Relaxed structures from a DFT study of WCl6 adsorbed on hydroxylated anatase TiO2(001), with 4.7 terminal OH per nm²

They can include metastable forms and reference structures, such as a clean host or a free molecule. Learned potentials proposed many of the starting structures, and made any amorphous part.

A slab (Cl6H12O78Ti36W), relaxed in r2SCAN+rVV10 with the first 63 atoms held:
133
Lattice="11.3252 0 0 0 11.3252 0 0 0 33" pbc="T T F"
H 8.209 0.358 5
H 1.219 0.565 5.51
H 5.074 3.08 5.616
O 7.602 0.597 5.709
H 11.316 2.146 5.725
O 0.296 0.587 5.818
O 3.492 0.589 5.821
H 3.692 1.567 5.768
H 7.426 2.144 5.76
O 11.254 3.138 5.788
O 4.137 3.077 5.883
O 7.269 3.125 5.881
O 0.017 5.879 6.621
O 3.733 5.895 6.627
O 7.56 5.909 6.598
O 11.28 9.149 6.622
O 3.805 9.166 6.598
O 7.571 9.197 6.658
Ti 11.31 4.165 7.205
Ti 3.755 10.856 7.22
Ti 7.536 10.867 7.233
Ti 3.772 4.221 7.28
Ti 7.527 4.213 7.252
Ti 11.322 10.812 7.269
Ti -0.001 7.499 7.414
Ti 3.772 7.538 7.405
Ti 7.549 7.511 7.417
O 9.453 11.131 7.65
O 5.666 11.151 7.643
O 1.909 3.917 7.657
O 9.411 4.004 7.693
O 5.644 4.198 7.778
O 5.663 7.532 7.775
O 9.434 7.519 7.785
O 1.884 7.566 7.78
O 1.871 10.9 7.752
O 3.765 3.738 9.233
O 7.541 3.722 9.218
O 11.323 3.737 9.187
O 7.551 11.246 9.197
O 11.315 11.25 9.237
O 3.781 11.277 9.204
O 3.774 7.502 9.328
O 7.546 7.479 9.333
O 11.324 7.494 9.337
Ti 1.874 3.714 9.639
Ti 9.431 3.734 9.633
Ti 5.655 11.305 9.639
Ti 9.438 11.298 9.65
Ti 5.659 3.75 9.663
Ti 1.887 7.501 9.727
Ti 5.658 7.518 9.728
Ti 9.437 7.51 9.728
Ti 1.89 11.271 9.658
O 1.877 1.839 10.058
O 5.665 1.846 10.059
O 9.434 1.844 10.06
O 1.883 5.615 10.093
O 5.657 5.631 10.125
O 9.435 5.617 10.103
O 1.894 9.389 10.119
O 5.66 9.404 10.093
O 9.427 9.398 10.096
O 5.649 11.286 11.606
O 9.448 11.295 11.639
O 1.877 3.723 11.67
O 5.667 3.723 11.694
O 9.422 3.726 11.676
O 1.888 7.51 11.673
O 5.658 7.518 11.699
O 9.427 7.508 11.687
O 1.874 11.293 11.658
Ti 1.884 9.412 12.039
Ti 5.657 9.409 12.029
Ti 9.431 9.415 12.028
Ti 5.655 1.829 12.082
Ti 1.885 1.861 12.108
Ti 9.433 1.868 12.096
Ti 1.881 5.609 12.097
Ti 5.667 5.589 12.126
Ti 9.428 5.601 12.125
O 3.769 9.415 12.434
O 7.545 9.411 12.422
O 11.321 9.37 12.432
O 3.765 1.837 12.528
O 7.553 1.808 12.508
O 11.314 1.829 12.547
O 3.777 5.62 12.532
O 11.32 5.592 12.539
O 7.538 5.623 12.576
O 5.669 1.444 13.978
O 1.892 6.005 13.999
O 1.878 9.412 13.993
O 9.435 9.425 13.975
O 5.66 9.467 13.981
O 1.886 1.718 14.084
O 9.412 1.731 14.092
O 5.631 5.784 14.119
O 9.448 5.85 14.069
Ti 7.544 9.404 14.342
Ti 11.319 9.389 14.343
Ti 3.773 9.429 14.352
Ti 3.787 1.419 14.512
Ti 7.544 1.395 14.479
Ti 11.323 1.454 14.521
Ti 0.005 6.06 14.509
Ti 3.771 6.094 14.485
Ti 7.555 6.054 14.564
O 3.803 7.775 15.116
O 7.533 7.775 15.126
O 11.299 7.764 15.128
O 7.592 11.056 15.132
O 11.313 11.111 15.05
O 3.73 11.059 15.154
O 4.066 2.49 15.902
O 7.185 2.511 15.897
O 0.22 4.998 15.913
O 3.427 4.973 15.915
H 3.858 3.467 15.973
O 7.612 5.057 16.006
O 11.305 2.441 16.085
H 0.075 4.024 16.072
H 7.546 4.066 16.06
H 6.245 2.508 16.158
H 2.489 4.968 16.174
H 11.248 1.99 16.937
Cl 1.619 9.604 17.355
Cl 9.657 9.676 17.354
Cl 11.244 7.213 18.685
W 11.295 9.467 18.943
Cl 0.021 0.463 19.094
Cl 1.574 9.327 20.566
Cl 9.69 9.397 20.568

A slab (Cl6H12O78Ti36W), relaxed in r2SCAN+rVV10 with the first 63 atoms held:
133
Lattice="11.3252 0 0 0 11.3252 0 0 0 33" pbc="T T F"
H 8.209 0.358 5
H 1.219 0.565 5.51
H 5.074 3.08 5.616
O 7.602 0.597 5.709
H 11.316 2.146 5.725
O 0.296 0.587 5.818
O 3.492 0.589 5.821
H 3.692 1.567 5.768
H 7.426 2.144 5.76
O 11.254 3.138 5.788
O 4.137 3.077 5.883
O 7.269 3.125 5.881
O 0.017 5.879 6.621
O 3.733 5.895 6.627
O 7.56 5.909 6.598
O 11.28 9.149 6.622
O 3.805 9.166 6.598
O 7.571 9.197 6.658
Ti 11.31 4.165 7.205
Ti 3.755 10.856 7.22
Ti 7.536 10.867 7.233
Ti 3.772 4.221 7.28
Ti 7.527 4.213 7.252
Ti 11.322 10.812 7.269
Ti -0.001 7.499 7.414
Ti 3.772 7.538 7.405
Ti 7.549 7.511 7.417
O 9.453 11.131 7.65
O 5.666 11.151 7.643
O 1.909 3.917 7.657
O 9.411 4.004 7.693
O 5.644 4.198 7.778
O 5.663 7.532 7.775
O 9.434 7.519 7.785
O 1.884 7.566 7.78
O 1.871 10.9 7.752
O 3.765 3.738 9.233
O 7.541 3.722 9.218
O 11.323 3.737 9.187
O 7.551 11.246 9.197
O 11.315 11.25 9.237
O 3.781 11.277 9.204
O 3.774 7.502 9.328
O 7.546 7.479 9.333
O 11.324 7.494 9.337
Ti 1.874 3.714 9.639
Ti 9.431 3.734 9.633
Ti 5.655 11.305 9.639
Ti 9.438 11.298 9.65
Ti 5.659 3.75 9.663
Ti 1.887 7.501 9.727
Ti 5.658 7.518 9.728
Ti 9.437 7.51 9.728
Ti 1.89 11.271 9.658
O 1.877 1.839 10.058
O 5.665 1.846 10.059
O 9.434 1.844 10.06
O 1.883 5.615 10.093
O 5.657 5.631 10.125
O 9.435 5.617 10.103
O 1.894 9.389 10.119
O 5.66 9.404 10.093
O 9.427 9.398 10.096
O 5.648 11.286 11.606
O 9.446 11.296 11.639
O 1.876 3.722 11.671
O 5.667 3.723 11.695
O 9.423 3.726 11.677
O 1.885 7.51 11.674
O 5.658 7.518 11.699
O 9.428 7.508 11.688
O 1.878 11.293 11.656
Ti 1.884 9.412 12.039
Ti 5.657 9.409 12.03
Ti 9.431 9.415 12.029
Ti 5.655 1.829 12.082
Ti 1.886 1.86 12.107
Ti 9.432 1.867 12.096
Ti 1.88 5.609 12.098
Ti 5.666 5.588 12.126
Ti 9.428 5.601 12.126
O 3.769 9.414 12.434
O 7.545 9.412 12.422
O 11.321 9.376 12.432
O 3.766 1.84 12.529
O 7.553 1.81 12.509
O 11.314 1.826 12.547
O 3.776 5.62 12.532
O 11.319 5.592 12.541
O 7.538 5.622 12.577
O 5.669 1.442 13.979
O 1.891 6.002 14
O 1.878 9.42 13.993
O 9.435 9.429 13.975
O 5.659 9.469 13.981
O 1.887 1.708 14.081
O 9.413 1.726 14.091
O 5.63 5.786 14.119
O 9.448 5.854 14.07
Ti 7.544 9.407 14.344
Ti 11.319 9.396 14.344
Ti 3.772 9.431 14.352
Ti 3.788 1.419 14.512
Ti 7.545 1.394 14.48
Ti 11.324 1.452 14.519
Ti 0.004 6.068 14.511
Ti 3.77 6.095 14.487
Ti 7.554 6.057 14.564
O 3.801 7.776 15.115
O 7.531 7.777 15.126
O 11.301 7.771 15.127
O 7.592 11.056 15.137
O 11.311 11.112 15.065
O 3.732 11.059 15.158
O 4.061 2.492 15.901
O 7.189 2.514 15.895
O 0.215 5.018 15.925
O 3.429 4.979 15.921
H 3.851 3.468 15.975
O 7.61 5.062 16.008
O 11.312 2.458 16.067
H 0.074 4.041 16.068
H 7.543 4.071 16.058
H 6.251 2.506 16.163
H 2.492 4.982 16.187
H 11.257 2.008 16.921
Cl 1.627 9.57 17.376
Cl 9.672 9.613 17.383
Cl 11.288 7.237 18.851
Cl 0.017 0.508 19.013
W 11.313 9.504 18.976
Cl 1.598 9.476 20.599
Cl 9.711 9.505 20.606

A slab (Cl6H12O78Ti36W), relaxed in r2SCAN+rVV10 with the first 63 atoms held:
133
Lattice="11.3252 0 0 0 11.3252 0 0 0 33" pbc="T T F"
H 8.209 0.358 5
H 1.219 0.565 5.51
H 5.074 3.08 5.616
O 7.602 0.597 5.709
H 11.316 2.146 5.725
O 0.296 0.587 5.818
O 3.492 0.589 5.821
H 3.692 1.567 5.768
H 7.426 2.144 5.76
O 11.254 3.138 5.788
O 4.137 3.077 5.883
O 7.269 3.125 5.881
O 0.017 5.879 6.621
O 3.733 5.895 6.627
O 7.56 5.909 6.598
O 11.28 9.149 6.622
O 3.805 9.166 6.598
O 7.571 9.197 6.658
Ti 11.31 4.165 7.205
Ti 3.755 10.856 7.22
Ti 7.536 10.867 7.233
Ti 3.772 4.221 7.28
Ti 7.527 4.213 7.252
Ti 11.322 10.812 7.269
Ti -0.001 7.499 7.414
Ti 3.772 7.538 7.405
Ti 7.549 7.511 7.417
O 9.453 11.131 7.65
O 5.666 11.151 7.643
O 1.909 3.917 7.657
O 9.411 4.004 7.693
O 5.644 4.198 7.778
O 5.663 7.532 7.775
O 9.434 7.519 7.785
O 1.884 7.566 7.78
O 1.871 10.9 7.752
O 3.765 3.738 9.233
O 7.541 3.722 9.218
O 11.323 3.737 9.187
O 7.551 11.246 9.197
O 11.315 11.25 9.237
O 3.781 11.277 9.204
O 3.774 7.502 9.328
O 7.546 7.479 9.333
O 11.324 7.494 9.337
Ti 1.874 3.714 9.639
Ti 9.431 3.734 9.633
Ti 5.655 11.305 9.639
Ti 9.438 11.298 9.65
Ti 5.659 3.75 9.663
Ti 1.887 7.501 9.727
Ti 5.658 7.518 9.728
Ti 9.437 7.51 9.728
Ti 1.89 11.271 9.658
O 1.877 1.839 10.058
O 5.665 1.846 10.059
O 9.434 1.844 10.06
O 1.883 5.615 10.093
O 5.657 5.631 10.125
O 9.435 5.617 10.103
O 1.894 9.389 10.119
O 5.66 9.404 10.093
O 9.427 9.398 10.096
O 5.648 11.286 11.606
O 9.448 11.295 11.64
O 1.877 3.723 11.671
O 5.667 3.723 11.694
O 9.422 3.726 11.676
O 1.887 7.51 11.673
O 5.659 7.518 11.699
O 9.427 7.508 11.687
O 1.875 11.293 11.658
Ti 1.884 9.413 12.039
Ti 5.657 9.409 12.029
Ti 9.431 9.415 12.028
Ti 5.654 1.829 12.082
Ti 1.885 1.861 12.108
Ti 9.432 1.868 12.096
Ti 1.881 5.61 12.097
Ti 5.667 5.589 12.126
Ti 9.428 5.602 12.125
O 3.769 9.414 12.434
O 7.545 9.412 12.421
O 11.321 9.37 12.432
O 3.765 1.838 12.528
O 7.553 1.808 12.507
O 11.314 1.829 12.547
O 3.777 5.62 12.531
O 11.32 5.592 12.54
O 7.538 5.623 12.577
O 5.669 1.444 13.978
O 1.892 6.005 13.998
O 1.878 9.416 13.993
O 9.435 9.422 13.974
O 5.66 9.467 13.981
O 1.886 1.716 14.084
O 9.412 1.733 14.092
O 5.631 5.785 14.119
O 9.449 5.853 14.069
Ti 7.544 9.404 14.342
Ti 11.319 9.39 14.344
Ti 3.772 9.429 14.352
Ti 3.787 1.42 14.512
Ti 7.544 1.395 14.479
Ti 11.322 1.456 14.52
Ti 0.006 6.062 14.509
Ti 3.771 6.095 14.485
Ti 7.555 6.054 14.564
O 11.307 11.112 15.05
O 3.802 7.775 15.116
O 7.531 7.775 15.127
O 11.303 7.766 15.13
O 7.593 11.055 15.131
O 3.732 11.059 15.155
O 4.066 2.49 15.903
O 7.186 2.51 15.898
O 0.22 5 15.913
O 3.426 4.973 15.914
H 3.857 3.467 15.973
O 7.613 5.056 16.005
O 11.305 2.443 16.083
H 0.075 4.026 16.071
H 7.546 4.066 16.06
H 6.246 2.506 16.16
H 2.489 4.968 16.174
H 11.228 1.995 16.935
Cl 9.655 9.65 17.352
Cl 1.618 9.669 17.363
Cl 11.31 7.231 18.689
W 11.293 9.486 18.946
Cl 11.277 0.484 19.095
Cl 1.568 9.398 20.576
Cl 9.685 9.37 20.565

A slab (Cl6H12O78Ti36W), relaxed in r2SCAN+rVV10 with the first 63 atoms held:
133
Lattice="11.3252 0 0 0 11.3252 0 0 0 33" pbc="T T F"
H 8.209 0.358 5
H 1.219 0.565 5.51
H 5.074 3.08 5.616
O 7.602 0.597 5.709
H 11.316 2.146 5.725
O 0.296 0.587 5.818
O 3.492 0.589 5.821
H 3.692 1.567 5.768
H 7.426 2.144 5.76
O 11.254 3.138 5.788
O 4.137 3.077 5.883
O 7.269 3.125 5.881
O 0.017 5.879 6.621
O 3.733 5.895 6.627
O 7.56 5.909 6.598
O 11.28 9.149 6.622
O 3.805 9.166 6.598
O 7.571 9.197 6.658
Ti 11.31 4.165 7.205
Ti 3.755 10.856 7.22
Ti 7.536 10.867 7.233
Ti 3.772 4.221 7.28
Ti 7.527 4.213 7.252
Ti 11.322 10.812 7.269
Ti -0.001 7.499 7.414
Ti 3.772 7.538 7.405
Ti 7.549 7.511 7.417
O 9.453 11.131 7.65
O 5.666 11.151 7.643
O 1.909 3.917 7.657
O 9.411 4.004 7.693
O 5.644 4.198 7.778
O 5.663 7.532 7.775
O 9.434 7.519 7.785
O 1.884 7.566 7.78
O 1.871 10.9 7.752
O 3.765 3.738 9.233
O 7.541 3.722 9.218
O 11.323 3.737 9.187
O 7.551 11.246 9.197
O 11.315 11.25 9.237
O 3.781 11.277 9.204
O 3.774 7.502 9.328
O 7.546 7.479 9.333
O 11.324 7.494 9.337
Ti 1.874 3.714 9.639
Ti 9.431 3.734 9.633
Ti 5.655 11.305 9.639
Ti 9.438 11.298 9.65
Ti 5.659 3.75 9.663
Ti 1.887 7.501 9.727
Ti 5.658 7.518 9.728
Ti 9.437 7.51 9.728
Ti 1.89 11.271 9.658
O 1.877 1.839 10.058
O 5.665 1.846 10.059
O 9.434 1.844 10.06
O 1.883 5.615 10.093
O 5.657 5.631 10.125
O 9.435 5.617 10.103
O 1.894 9.389 10.119
O 5.66 9.404 10.093
O 9.427 9.398 10.096
O 5.644 11.286 11.604
O 9.44 11.296 11.638
O 1.874 3.721 11.671
O 5.667 3.721 11.694
O 9.428 3.724 11.679
O 1.885 7.511 11.672
O 5.661 7.517 11.7
O 9.426 7.508 11.687
O 1.883 11.294 11.656
Ti 1.884 9.413 12.04
Ti 5.655 9.409 12.031
Ti 9.426 9.414 12.028
Ti 5.652 1.827 12.08
Ti 1.886 1.861 12.104
Ti 9.43 1.866 12.096
Ti 1.882 5.611 12.096
Ti 5.669 5.587 12.126
Ti 9.432 5.602 12.127
O 3.768 9.412 12.437
O 7.541 9.416 12.425
O 11.319 9.382 12.426
O 3.763 1.843 12.532
O 7.551 1.812 12.508
O 11.315 1.815 12.545
O 3.779 5.618 12.529
O 11.322 5.594 12.539
O 7.541 5.617 12.577
O 5.666 1.418 13.972
O 1.897 6.018 13.992
O 1.876 9.431 13.994
O 9.431 9.414 13.973
O 5.657 9.477 13.983
O 1.883 1.712 14.089
O 9.412 1.714 14.093
O 5.632 5.785 14.117
O 9.452 5.87 14.069
Ti 7.542 9.407 14.349
Ti 11.314 9.4 14.338
Ti 3.769 9.434 14.357
Ti 0.003 1.441 14.511
Ti 3.788 1.417 14.514
Ti 7.54 1.389 14.475
Ti 0.012 6.081 14.509
Ti 3.772 6.098 14.483
Ti 7.557 6.056 14.561
O 3.802 7.779 15.116
O 7.522 7.775 15.127
O 11.321 7.784 15.133
O 7.595 11.055 15.144
O 11.289 11.098 15.079
O 3.725 11.061 15.168
O 4.09 2.5 15.89
O 7.164 2.523 15.874
O 0.24 5.024 15.91
O 3.425 4.974 15.907
O 11.31 2.483 16.037
H 3.864 3.475 15.964
H 0.106 4.038 16.025
O 7.617 5.06 16.004
H 6.219 2.525 16.121
H 7.534 4.07 16.051
H 2.491 4.976 16.178
H 10.786 2.164 16.787
Cl 9.566 9.16 17.426
Cl 9.161 0.992 18.019
Cl 0.805 11.024 18.157
W 10.132 10.543 19.16
Cl 8.107 10.122 20.135
Cl 11.081 8.792 20.267
Cl 10.655 0.633 20.883
